Relaxed structures from a DFT study of interstitial H in amorphous In-Ga-Zn oxide (In:Ga:Zn = 1:2:1)

They can include metastable forms and reference structures, such as a clean host or a free molecule. Learned potentials proposed many of the starting structures, and made any amorphous part.

A periodic cell (Ga36HIn18O99Zn18, charge -1), relaxed in HSE06:
172
Lattice="12.9681 0 0 0 12.9681 0 0 0 12.9681" pbc="T T T"
O 0.052 1.519 0.099
In 8.611 12.73 0.144
Ga 1.231 6.372 0.248
Ga 11.5 8.468 0.187
Ga 5.767 10.801 0.169
O 2.675 7.642 0.259
O 12.745 5.045 0.386
O 11.626 10.312 0.448
Zn 2.626 3.616 0.587
O 5.311 5.22 0.56
O 6.851 9.324 0.636
Ga 8.667 9.721 0.637
O 9.769 8.225 0.833
In 11.196 1.392 1.03
O 0.06 7.764 0.957
O 3.425 1.893 1.096
O 7.044 11.946 1.092
Ga 1.55 1.218 1.235
O 7.769 3.637 1.234
Ga 9.298 6.459 1.213
O 4.585 11.943 1.153
O 2.372 5.329 1.277
Zn 3.887 6.52 1.332
O 1.761 10.301 1.471
O 9.199 1.106 1.645
Ga 6.646 5.025 1.815
O 7.583 6.582 1.809
Ga 12.808 4.233 2.02
O 9.314 10.755 2.049
O 1.201 2.921 2.096
Zn 6.463 8.185 2.209
Ga 0.8 8.954 2.198
O 11.882 12.716 2.248
O 11.408 3.037 2.317
O 10.571 5.812 2.324
Ga 8.018 2.229 2.45
Ga 11.149 11.044 2.359
Ga 6.011 12.675 2.415
O 6.346 1.54 2.454
In 2.97 11.63 2.543
O 1.486 0.075 2.682
Zn 4.436 1.964 2.739
O 4.662 7.643 2.687
O 12.194 9.586 3.017
O 4.362 0.104 3.457
O 1.801 8.046 3.46
O 6.359 4.762 3.61
O 0.451 5.006 3.627
Ga 12.898 0.283 3.808
O 3.757 3.422 3.768
O 7.359 8.868 3.762
O 8.866 2.938 3.921
Ga 3.583 8.468 3.912
O 6.753 11.867 3.927
Ga 10.727 2.745 4.008
In 1.758 3.415 4.103
Ga 10.729 5.963 4.099
O 3.645 10.341 4.054
In 8.476 10.72 4.106
O 10.618 11.189 4.285
Zn 0.675 6.802 4.383
O 11.353 1.137 4.552
Ga 11.33 9.345 4.676
O 1.065 1.613 4.753
Ga 4.984 4.268 4.759
O 11.75 7.352 4.766
O 11.151 4.309 4.95
O 9.098 6.229 4.959
Ga 8.075 7.802 5.031
In 7.862 4.272 5.186
O 9.554 9.04 5.231
In 5.113 12.172 5.156
O 0.528 12.072 5.253
O 6.116 3.107 5.664
O 3.816 8.126 5.731
Zn 10.526 12.687 5.707
Ga 1.729 0.412 5.911
Zn 3.04 10.367 6.005
O 4.268 5.246 6.142
O 1.63 3.858 6.224
O 3.255 12.463 6.208
O 0.879 6.526 6.342
O 12.274 9.501 6.253
O 8.573 11.38 6.295
In 12.653 4.527 6.424
O 7.16 5.957 6.355
O 9.379 1.137 6.629
O 7.459 8.55 6.642
H 1.656 9.955 6.609
Zn 2.852 6.691 6.674
O 5.03 10.571 6.656
Zn 5.514 8.683 6.786
Ga 0.045 11.094 6.8
O 5.874 0.302 6.853
O 8.941 3.996 7.005
Ga 8.919 9.652 7.019
In 12.212 7.635 7.145
Ga 5.642 5.681 7.34
In 9.138 6.176 7.298
O 11.522 12.049 7.274
Ga 10.07 2.578 7.437
O 11.912 2.773 7.447
In 5.587 2.364 7.492
O 11.364 5.687 7.603
O 1.23 0.715 7.679
O 10.077 8.041 7.73
In 8.069 12.96 7.702
Ga 2.498 3.941 7.831
Ga 5.217 11.864 7.943
O 5.218 7.263 8.125
O 3.698 2.601 8.303
O 6.005 4.281 8.423
O 2.76 5.67 8.44
Ga 0.162 1.944 8.612
O 0.9 11.089 8.597
O 9.141 10.266 8.772
O 7.092 1.807 8.869
Zn 10.59 11.688 8.852
Ga 2.092 12.501 8.874
O 6.731 11.999 9.02
O 1.204 3.411 9.082
O 12.703 8.3 9.126
O 3.814 11.848 9.111
O 9.802 2.978 9.29
In 7.812 3.824 9.261
Zn 10.754 4.748 9.27
O 8.934 5.652 9.362
O 9.354 0.024 9.513
O 5.889 9.494 9.693
In 10.348 8.64 9.785
Ga 5.475 7.756 9.879
Ga 0.279 9.981 9.95
O 1.994 0.747 10.22
O 12.328 1.438 10.195
Ga 3.003 5.961 10.24
O 11.406 10.446 10.247
In 3.323 2.456 10.405
In 7.712 10.323 10.352
Zn 12.786 6.858 10.496
O 3.708 7.644 10.5
Zn 4.687 10.829 10.503
In 6.607 0.614 10.563
O 11.988 5.009 10.635
In 10.266 1.461 10.706
O 8.566 8.432 10.761
O 4.087 4.585 10.862
Zn 0.653 4.057 10.963
O 6.35 6.567 10.955
Zn 8.34 6.568 11.108
O 4.794 1.263 11.263
O 7.155 3.947 11.311
O 1.431 6.056 11.253
O 1.496 9.628 11.276
Ga 0.654 0.677 11.518
O 11.428 7.826 11.461
O 6.341 11.613 11.502
O 0.03 11.885 11.501
Ga 5.665 5.031 11.7
O 1.953 3.012 11.834
O 8.06 1.388 11.851
Ga 3.008 8.733 11.863
Ga 11.243 11.347 11.931
O 9.085 10.83 12.123
O 4.246 10.04 12.178
O 10.578 0.069 12.346
O 10.206 2.933 12.323
Zn 11.064 4.77 12.371
Ga 8.374 3.227 12.505
O 9.279 5.575 12.549
Zn 1.312 11.077 12.744
Zn 3.975 0.442 12.807
O 2.1 12.897 12.844

A periodic cell (Ga36In18O99Zn18), relaxed in r2SCAN:
171
Lattice="12.9681 0 0 0 12.9681 0 0 0 12.9681" pbc="T T T"
O 0.025 1.528 0.09
Ga 11.453 8.467 0.133
In 8.593 12.748 0.109
Ga 1.202 6.357 0.237
Ga 5.75 10.795 0.164
O 2.645 7.641 0.279
O 12.726 5.023 0.383
O 11.611 10.309 0.411
Zn 2.622 3.603 0.595
O 5.238 5.202 0.559
Ga 8.621 9.709 0.624
O 6.803 9.316 0.697
O 9.728 8.208 0.773
O 0.013 7.756 0.882
In 11.158 1.41 1.009
O 3.41 1.885 1.11
O 4.564 11.949 1.133
O 7.027 11.954 1.06
Ga 1.524 1.212 1.229
O 7.742 3.661 1.219
Ga 9.257 6.455 1.203
O 2.332 5.311 1.283
Zn 3.837 6.511 1.379
O 1.754 10.29 1.4
O 9.169 1.095 1.648
Ga 6.609 5.048 1.778
O 7.533 6.621 1.765
Ga 12.788 4.22 2.026
O 1.171 2.897 2.111
Ga 0.747 8.958 2.111
O 9.283 10.7 2.062
O 11.832 12.718 2.23
O 11.37 3.043 2.314
O 10.537 5.814 2.31
Zn 6.411 8.186 2.288
Ga 11.114 11.04 2.348
O 6.309 1.547 2.436
Ga 7.985 2.239 2.424
Ga 5.993 12.682 2.391
In 2.946 11.622 2.509
O 1.43 0.034 2.653
Zn 4.419 1.979 2.761
O 4.61 7.589 2.777
O 12.164 9.58 2.974
O 1.732 8.012 3.345
O 4.322 0.108 3.475
O 6.346 4.83 3.572
O 3.735 3.473 3.726
O 0.401 4.983 3.651
Ga 12.859 0.264 3.789
O 8.825 2.94 3.907
Ga 3.461 8.471 3.9
O 7.232 8.833 3.907
O 6.749 11.845 3.886
Ga 10.686 2.742 4
O 3.686 10.342 4.01
In 1.739 3.387 4.114
Ga 10.711 5.979 4.086
In 8.455 10.657 4.104
Zn 0.661 6.799 4.349
O 10.622 11.19 4.293
O 11.34 1.14 4.563
O 1.106 1.536 4.745
Ga 4.94 4.383 4.694
Ga 11.337 9.327 4.658
O 11.746 7.366 4.75
O 11.079 4.308 4.953
O 9.118 6.25 5
In 7.846 4.335 5.138
In 5.097 12.073 5.107
Ga 7.906 7.729 5.169
O 9.544 9.032 5.231
O 0.472 12.012 5.252
O 6.066 3.22 5.615
Zn 10.392 12.723 5.655
O 3.238 8.337 5.775
Ga 1.703 0.312 5.908
O 4.219 5.444 6.021
Zn 3.185 10.221 6.042
O 1.603 3.813 6.222
O 7.077 6.125 6.194
O 12.436 9.506 6.18
O 0.819 6.459 6.309
O 8.57 11.418 6.28
O 3.127 12.179 6.291
In 12.617 4.529 6.389
O 9.3 1.21 6.586
Zn 2.756 6.712 6.708
O 5.132 10.576 6.717
O 5.733 0.371 6.766
Ga 12.8 11.187 6.799
O 7.641 8.524 6.879
O 8.846 4.071 7.016
Ga 9.057 9.713 7.008
In 12.252 7.645 7.144
Ga 5.591 5.819 7.238
In 9.181 6.259 7.285
O 11.336 12.092 7.295
In 5.549 2.454 7.431
Ga 10.008 2.643 7.412
O 11.86 2.778 7.417
Zn 5.913 9.019 7.497
O 11.332 5.694 7.612
In 8.017 0.039 7.677
O 1.152 0.681 7.651
O 10.206 8.133 7.738
Ga 2.441 3.929 7.835
Ga 5.11 12.001 7.914
O 5.166 7.337 8.139
O 3.662 2.595 8.274
O 5.964 4.409 8.322
O 2.73 5.664 8.423
O 0.927 10.985 8.413
Ga 0.106 1.952 8.585
O 7.04 1.872 8.813
O 9.12 10.305 8.795
Ga 2.026 12.473 8.841
Zn 10.514 11.736 8.944
O 6.648 12.057 8.975
O 1.164 3.4 9.092
O 12.836 8.249 9.107
O 3.744 11.815 9.103
In 7.757 3.905 9.201
O 9.751 3.024 9.274
Zn 10.724 4.775 9.279
O 8.915 5.736 9.347
O 9.24 0.059 9.536
O 5.869 9.475 9.573
In 10.291 8.65 9.806
Ga 5.42 7.727 9.941
Ga 0.308 9.932 9.87
O 1.959 0.736 10.175
O 12.282 1.445 10.174
Ga 2.96 5.942 10.232
O 11.436 10.435 10.204
In 3.295 2.445 10.385
In 7.687 10.364 10.356
In 6.613 0.662 10.535
Zn 12.772 6.827 10.465
O 3.656 7.632 10.507
Zn 4.658 10.848 10.48
O 11.967 4.993 10.641
In 10.216 1.505 10.7
O 4.056 4.565 10.835
O 8.485 8.443 10.763
Zn 0.613 4.024 10.996
O 6.316 6.576 11.011
Zn 8.306 6.578 11.124
O 4.779 1.263 11.249
O 1.53 9.684 11.219
O 7.118 3.967 11.272
O 1.403 6.027 11.258
O 11.387 7.794 11.409
O 0.041 11.916 11.444
Ga 0.64 0.719 11.499
O 6.303 11.608 11.47
Ga 5.616 5.015 11.707
O 8.059 1.441 11.834
O 1.923 2.972 11.842
Ga 2.979 8.732 11.88
Ga 11.278 11.364 11.901
O 4.287 9.986 12.133
O 9.049 10.823 12.111
O 10.565 0.068 12.309
O 10.207 2.949 12.339
Zn 11.052 4.779 12.384
Ga 8.375 3.319 12.483
O 9.227 5.53 12.536
Zn 1.311 11.106 12.693
Zn 3.972 0.46 12.798
O 2.095 12.916 12.821

A periodic cell (Ga36HIn18O99Zn18, charge +1), relaxed in r2SCAN:
172
Lattice="12.9681 0 0 0 12.9681 0 0 0 12.9681" pbc="T T T"
O 0.092 1.504 0.128
Ga 11.423 8.42 0.119
Ga 5.846 10.717 0.101
Ga 1.213 6.297 0.265
O 2.678 7.572 0.294
O 2.281 12.599 0.329
O 11.672 10.272 0.359
O 12.748 4.961 0.492
O 5.16 5.196 0.523
O 6.878 9.255 0.658
Ga 8.645 9.855 0.748
Zn 2.675 3.616 0.756
O 9.691 8.26 0.769
O 12.948 7.675 0.856
In 11.134 1.454 0.956
O 3.389 1.864 1.105
O 7.668 3.668 1.147
O 7.277 11.753 1.124
O 4.755 11.866 1.095
Ga 9.141 6.515 1.152
Ga 1.543 1.111 1.3
Zn 3.812 6.474 1.438
O 2.255 5.3 1.463
O 1.745 10.171 1.457
O 9.142 1.142 1.568
Ga 6.518 5.011 1.752
O 7.438 6.582 1.769
Ga 12.896 4.111 2.118
Ga 0.796 8.802 2.09
Ga 11.307 10.95 2.132
O 11.748 12.696 2.091
Zn 6.374 8.18 2.225
O 6.311 1.442 2.308
Ga 7.93 2.249 2.341
O 1.15 2.715 2.277
O 11.332 3.095 2.251
O 10.346 5.788 2.276
O 9.479 10.62 2.289
Ga 6.065 12.567 2.323
In 2.94 11.628 2.377
Zn 4.453 1.909 2.729
O 4.61 7.601 2.771
O 1.357 12.967 2.793
O 12.171 9.478 2.901
O 4.322 0.038 3.365
O 1.731 7.866 3.355
O 6.18 4.676 3.503
Ga 12.713 0.183 3.74
O 8.717 2.991 3.833
O 3.633 3.238 3.826
O 7.267 8.79 3.842
Ga 10.571 2.797 3.906
O 0.407 4.677 3.88
Ga 3.444 8.465 3.883
O 6.72 11.798 3.885
Ga 10.529 5.909 4.035
O 3.544 10.342 3.999
In 8.375 10.605 4.108
In 1.677 2.923 4.318
Zn 0.748 6.549 4.29
O 11.265 1.229 4.44
Ga 11.517 8.936 4.526
O 11.791 7.106 4.606
O 11.981 11.651 4.597
Ga 4.813 4.27 4.703
O 10.902 4.302 4.964
O 0.936 1.104 5.085
In 7.713 4.313 5.12
O 9.046 6.365 5.087
O 9.828 9.339 5.063
In 5.099 12.232 5.094
Ga 7.589 7.613 5.155
O 6.005 3.16 5.605
O 3.343 8.25 5.744
Zn 10.554 12.883 5.766
O 6.74 6.128 5.89
O 12.612 9.253 6.007
Zn 3.073 10.154 5.978
O 4.059 5.261 6.076
O 8.826 11.511 6.12
In 12.613 4.497 6.237
Ga 12.714 11.067 6.166
Ga 1.909 0.236 6.319
O 1.542 3.581 6.346
O 0.843 6.362 6.278
O 1.567 11.318 6.416
O 3.7 0.127 6.499
O 9.384 1.272 6.619
O 6.145 0.386 6.697
Zn 2.747 6.686 6.671
O 7.659 8.671 6.703
O 4.933 10.683 6.707
Ga 9.205 9.735 6.856
O 8.787 4.15 6.975
Ga 5.466 5.829 7.187
In 9.365 6.251 7.231
In 12.393 7.579 7.224
O 11.632 12.021 7.263
In 5.525 2.418 7.434
Ga 10.004 2.758 7.39
O 11.86 2.814 7.384
Zn 5.9 9.145 7.424
In 8.067 0.044 7.622
O 11.417 5.664 7.625
O 10.3 8.162 7.619
Ga 5.049 12.224 7.805
Ga 2.458 3.92 7.893
O 1.25 0.701 7.997
H 1.352 10.911 8.006
O 5.226 7.397 8.069
O 5.97 4.446 8.228
O 3.702 2.632 8.422
O 2.686 5.693 8.424
Ga 0.091 2.053 8.579
O 9.203 10.348 8.642
O 7.048 1.946 8.828
Zn 10.662 11.755 8.833
O 6.648 12.088 8.939
O 1.318 10.984 8.996
O 9.736 3.111 9.245
O 1.191 3.411 9.2
In 7.731 3.992 9.16
O 12.863 8.27 9.152
O 3.909 12.112 9.241
Zn 10.744 4.825 9.35
O 8.952 5.819 9.287
Ga 2.158 12.653 9.267
O 9.33 0.017 9.444
O 5.9 9.52 9.487
In 10.315 8.69 9.71
Ga 5.415 7.784 9.88
O 12.208 1.485 10.132
Ga 0.292 9.878 10.089
Ga 2.943 6.005 10.222
In 7.742 10.447 10.209
O 11.447 10.455 10.205
Zn 4.762 10.878 10.424
In 6.547 0.703 10.47
In 3.328 2.576 10.543
Zn 12.763 6.846 10.538
O 3.644 7.698 10.464
In 10.112 1.548 10.634
O 8.499 8.53 10.633
O 2.031 0.779 10.675
O 11.956 5.021 10.734
O 4.099 4.668 10.774
O 6.324 6.678 10.996
Zn 0.624 4.081 11.055
Zn 8.315 6.673 11.065
O 7.117 4.064 11.227
O 4.805 1.324 11.348
O 1.406 6.072 11.287
O 11.34 7.83 11.373
Ga 0.366 0.759 11.464
O 1.409 9.538 11.479
O 6.445 11.623 11.479
O 12.966 11.923 11.54
O 8.054 1.502 11.714
Ga 5.624 5.114 11.684
Ga 3.011 8.722 11.93
Ga 11.159 11.37 11.892
O 1.991 3.208 11.968
O 4.359 9.963 12.056
O 10.567 0.149 12.239
O 9.18 10.866 12.171
O 10.194 2.988 12.311
Ga 8.384 3.446 12.432
Zn 11.062 4.787 12.505
O 9.201 5.572 12.491
Zn 3.971 0.412 12.804
Zn 1.207 11.057 12.799
In 8.542 12.845 12.964

A periodic cell (Ga36HIn18O99Zn18, charge +1), relaxed in HSE06:
172
Lattice="12.9681 0 0 0 12.9681 0 0 0 12.9681" pbc="T T T"
In 8.558 12.836 0.004
O 0.092 1.494 0.13
Ga 11.421 8.433 0.12
Ga 5.848 10.715 0.099
Ga 1.207 6.301 0.264
O 2.673 7.569 0.271
O 2.285 12.604 0.328
O 11.665 10.281 0.372
O 12.738 4.969 0.496
O 5.188 5.214 0.515
Zn 2.654 3.605 0.735
O 6.883 9.272 0.687
O 9.703 8.276 0.792
Ga 8.65 9.861 0.761
O 12.946 7.688 0.852
In 11.139 1.446 0.959
O 3.389 1.864 1.115
O 7.655 3.644 1.14
O 7.268 11.774 1.109
O 4.756 11.857 1.098
Ga 9.146 6.532 1.166
Ga 1.544 1.104 1.304
O 2.26 5.297 1.435
Zn 3.814 6.476 1.411
O 9.14 1.164 1.544
O 1.734 10.174 1.456
Ga 6.532 5.007 1.751
O 7.444 6.576 1.791
Ga 12.9 4.106 2.109
Ga 0.781 8.813 2.094
Ga 11.294 10.957 2.14
O 11.728 12.704 2.108
O 11.337 3.087 2.242
Zn 6.374 8.173 2.246
O 1.152 2.711 2.275
O 10.321 5.793 2.308
O 9.466 10.634 2.307
Ga 6.065 12.557 2.326
O 6.32 1.429 2.351
Ga 7.93 2.247 2.357
In 2.935 11.617 2.377
Zn 4.446 1.892 2.741
O 4.598 7.596 2.764
O 1.348 12.949 2.78
O 12.165 9.497 2.916
O 1.712 7.857 3.342
O 4.327 0.015 3.37
O 6.183 4.631 3.492
Ga 12.719 0.19 3.744
O 8.729 2.999 3.837
Ga 10.586 2.812 3.902
O 3.635 3.212 3.86
O 0.416 4.675 3.86
Ga 3.423 8.449 3.87
O 7.283 8.782 3.856
O 6.723 11.792 3.889
O 3.508 10.318 3.969
Ga 10.529 5.917 4.057
In 8.366 10.596 4.125
In 1.673 2.943 4.316
Zn 0.729 6.548 4.292
O 11.286 1.253 4.447
Ga 11.511 8.945 4.536
O 11.785 7.122 4.606
O 11.987 11.671 4.61
Ga 4.819 4.262 4.704
O 10.928 4.31 4.963
O 0.972 1.111 5.062
In 7.709 4.298 5.129
O 9.065 6.375 5.131
O 9.828 9.356 5.08
In 5.137 12.287 5.106
Ga 7.604 7.605 5.166
O 6.005 3.167 5.628
O 3.323 8.249 5.729
O 6.727 6.116 5.843
Zn 10.572 12.905 5.773
Zn 3.084 10.166 5.942
O 12.591 9.263 6.024
O 4.066 5.263 6.066
O 8.799 11.499 6.136
Ga 12.715 11.073 6.171
Ga 1.915 0.234 6.308
O 1.53 3.599 6.343
In 12.609 4.501 6.26
O 0.826 6.368 6.284
O 1.565 11.322 6.414
O 3.703 0.117 6.495
O 9.374 1.265 6.627
O 6.141 0.407 6.719
Zn 2.742 6.68 6.666
O 7.658 8.661 6.709
O 4.947 10.701 6.682
Ga 9.193 9.732 6.867
O 8.802 4.15 6.965
Ga 5.478 5.827 7.163
In 9.394 6.24 7.248
In 12.394 7.59 7.234
O 11.629 12.024 7.263
Ga 9.995 2.75 7.392
O 11.85 2.816 7.395
Zn 5.89 9.147 7.406
In 5.532 2.442 7.458
In 8.063 0.033 7.619
O 11.429 5.67 7.637
O 10.301 8.16 7.648
Ga 5.038 12.223 7.799
Ga 2.445 3.918 7.896
O 1.256 0.706 7.985
O 5.229 7.39 8.047
H 1.349 10.915 8
O 6 4.461 8.218
O 3.707 2.651 8.43
O 2.686 5.683 8.428
Ga 0.087 2.043 8.576
O 9.197 10.35 8.652
Zn 10.659 11.757 8.834
O 7.028 1.958 8.853
O 6.641 12.092 8.934
O 1.3 10.995 8.984
O 12.885 8.269 9.147
O 9.726 3.102 9.243
O 1.172 3.41 9.184
In 7.734 3.993 9.174
O 3.898 12.091 9.229
O 8.95 5.806 9.28
Ga 2.155 12.651 9.255
O 9.334 0.035 9.428
Zn 10.742 4.81 9.356
O 5.9 9.505 9.471
In 10.315 8.712 9.72
Ga 5.415 7.768 9.854
O 12.21 1.478 10.131
Ga 0.296 9.873 10.079
Ga 2.947 5.994 10.224
In 7.726 10.427 10.197
O 11.454 10.465 10.206
Zn 4.767 10.861 10.414
In 6.539 0.685 10.463
In 3.338 2.566 10.543
Zn 12.759 6.848 10.54
O 3.655 7.684 10.459
In 10.121 1.542 10.626
O 8.509 8.542 10.635
O 2.023 0.781 10.655
O 11.949 5.029 10.739
O 4.104 4.662 10.781
Zn 0.628 4.091 11.036
O 6.331 6.667 10.964
Zn 8.323 6.678 11.069
O 7.129 4.062 11.234
O 4.801 1.305 11.334
O 1.407 6.069 11.282
O 11.36 7.876 11.364
Ga 0.371 0.757 11.465
O 1.435 9.557 11.452
O 6.452 11.598 11.464
O 12.963 11.928 11.551
O 8.031 1.467 11.719
Ga 5.634 5.116 11.678
O 1.993 3.198 11.942
Ga 3.018 8.718 11.915
Ga 11.166 11.373 11.9
O 4.366 9.955 12.051
O 10.566 0.155 12.235
O 9.191 10.873 12.196
O 10.161 2.983 12.285
Ga 8.34 3.342 12.43
Zn 11.036 4.787 12.503
O 9.225 5.633 12.504
Zn 3.98 0.418 12.822
Zn 1.224 11.058 12.79

A periodic cell (Ga36HIn18O99Zn18, charge +1), relaxed in r2SCAN:
172
Lattice="12.9681 0 0 0 12.9681 0 0 0 12.9681" pbc="T T T"
In 8.53 12.803 0.043
O 0.001 1.497 0.127
Ga 11.416 8.391 0.131
Ga 5.765 10.745 0.115
Ga 1.192 6.323 0.249
O 2.661 7.575 0.282
O 12.716 5.02 0.444
O 11.638 10.258 0.37
O 5.145 5.111 0.531
Zn 2.686 3.567 0.662
O 6.819 9.278 0.677
Ga 8.615 9.769 0.674
O 9.678 8.229 0.771
O 12.955 7.732 0.908
In 11.119 1.432 1.03
O 7.137 11.807 1.1
O 4.615 11.914 1.1
Ga 1.51 1.138 1.236
O 3.386 1.82 1.15
O 7.689 3.621 1.198
Ga 9.158 6.477 1.175
O 2.25 5.249 1.358
Zn 3.797 6.414 1.389
O 1.812 10.216 1.373
O 9.128 1.091 1.622
Ga 6.524 4.97 1.746
O 7.417 6.553 1.671
Ga 12.886 4.154 2.048
Ga 0.809 8.906 2.093
Ga 11.263 10.984 2.083
O 1.118 2.734 2.223
O 11.287 3.182 2.192
Zn 6.334 8.107 2.173
O 9.429 10.619 2.195
Ga 6.007 12.598 2.337
O 11.66 12.723 2.309
O 6.308 1.463 2.436
Ga 7.959 2.221 2.416
O 10.38 5.902 2.363
In 2.974 11.56 2.515
O 1.343 12.83 2.572
Zn 4.423 1.911 2.785
O 4.607 7.475 2.768
O 12.257 9.691 2.997
O 1.708 7.924 3.356
O 4.347 0.023 3.461
O 6.263 4.725 3.53
O 3.666 3.381 3.73
Ga 12.893 0.172 3.791
O 0.408 4.798 3.761
O 7.298 8.663 3.786
O 6.775 11.776 3.846
Ga 10.681 2.947 3.908
O 8.806 2.957 3.889
Ga 3.462 8.381 3.87
O 3.659 10.225 3.942
In 8.328 10.473 3.988
Ga 10.589 6.12 4.109
In 1.698 3.115 4.228
Zn 0.675 6.641 4.306
O 11.645 1.535 4.515
Ga 4.859 4.314 4.694
O 11.788 7.383 4.726
Ga 11.68 9.301 4.704
O 1.322 1.163 4.817
O 10.963 4.463 4.974
O 12.292 11.864 4.997
In 7.744 4.263 5.133
O 9.059 6.421 5.138
O 9.913 9.632 5.131
Ga 7.524 7.544 5.171
In 5.309 12.358 5.168
O 6.005 3.135 5.573
O 3.402 8.229 5.739
O 6.762 6.057 5.948
Zn 3.179 10.152 5.939
Zn 11.24 0.404 6.034
H 9.406 11.84 6.004
O 4.064 5.259 6.079
Ga 2.144 0.36 6.184
O 1.861 11.485 6.184
O 1.538 3.638 6.289
In 12.606 4.492 6.325
O 0.823 6.383 6.282
O 12.676 9.436 6.252
O 8.555 11.463 6.269
O 3.919 0.39 6.576
O 7.591 8.691 6.639
O 6.312 0.406 6.73
O 9.528 1.183 6.698
Zn 2.735 6.702 6.666
O 5.018 10.753 6.662
Ga 0.083 11.206 6.707
Ga 9.161 9.636 6.922
O 8.815 4.091 6.979
Ga 5.45 5.797 7.227
In 12.358 7.61 7.204
In 9.356 6.187 7.255
In 5.506 2.366 7.394
O 11.885 2.748 7.414
Zn 5.864 9.165 7.445
Ga 10.025 2.735 7.459
O 11.634 12.14 7.472
O 10.228 8.12 7.616
O 11.41 5.658 7.675
In 8.097 0.144 7.804
O 1.178 0.664 7.754
Ga 2.46 3.952 7.841
Ga 5.044 12.245 7.841
O 5.252 7.386 8.079
O 5.975 4.397 8.229
O 3.7 2.677 8.353
O 2.699 5.711 8.41
Ga 0.16 1.969 8.633
O 0.927 10.935 8.645
O 9.167 10.309 8.675
O 7.032 1.927 8.861
Zn 10.612 11.708 8.947
O 6.58 12.115 8.995
Ga 1.962 12.415 9.001
O 3.75 11.892 9.113
O 1.21 3.416 9.155
In 7.709 3.953 9.206
O 12.7 8.22 9.191
O 9.719 3.064 9.295
O 8.93 5.771 9.309
Zn 10.718 4.792 9.382
O 5.9 9.499 9.504
O 9.29 12.952 9.599
In 10.318 8.608 9.75
Ga 5.425 7.756 9.894
Ga 0.266 9.905 9.984
O 12.271 1.488 10.205
Ga 2.935 5.972 10.221
O 1.928 0.749 10.272
In 7.725 10.412 10.269
O 11.377 10.38 10.267
In 3.252 2.473 10.415
Zn 4.705 10.865 10.403
In 6.532 0.695 10.539
Zn 12.739 6.785 10.537
O 3.655 7.658 10.474
In 10.211 1.523 10.706
O 11.963 4.949 10.726
O 8.485 8.475 10.657
O 4.037 4.601 10.8
O 6.304 6.611 10.999
Zn 0.617 3.999 11.056
Zn 8.294 6.622 11.113
O 4.74 1.296 11.297
O 7.095 4.013 11.263
O 1.396 6.026 11.278
O 11.298 7.705 11.434
O 1.438 9.565 11.355
Ga 0.571 0.69 11.53
O 6.373 11.601 11.484
O 12.939 11.892 11.492
Ga 5.582 5.046 11.681
O 8.018 1.473 11.794
O 1.941 2.999 11.927
Ga 2.988 8.71 11.899
Ga 11.173 11.359 11.891
O 4.315 9.968 12.06
O 9.104 10.834 12.154
O 10.538 0.09 12.327
O 10.17 2.953 12.338
Ga 8.348 3.347 12.464
Zn 11.035 4.758 12.474
O 9.2 5.537 12.521
Zn 1.278 11.071 12.709
Zn 3.934 0.426 12.792
O 2.079 12.854 12.841
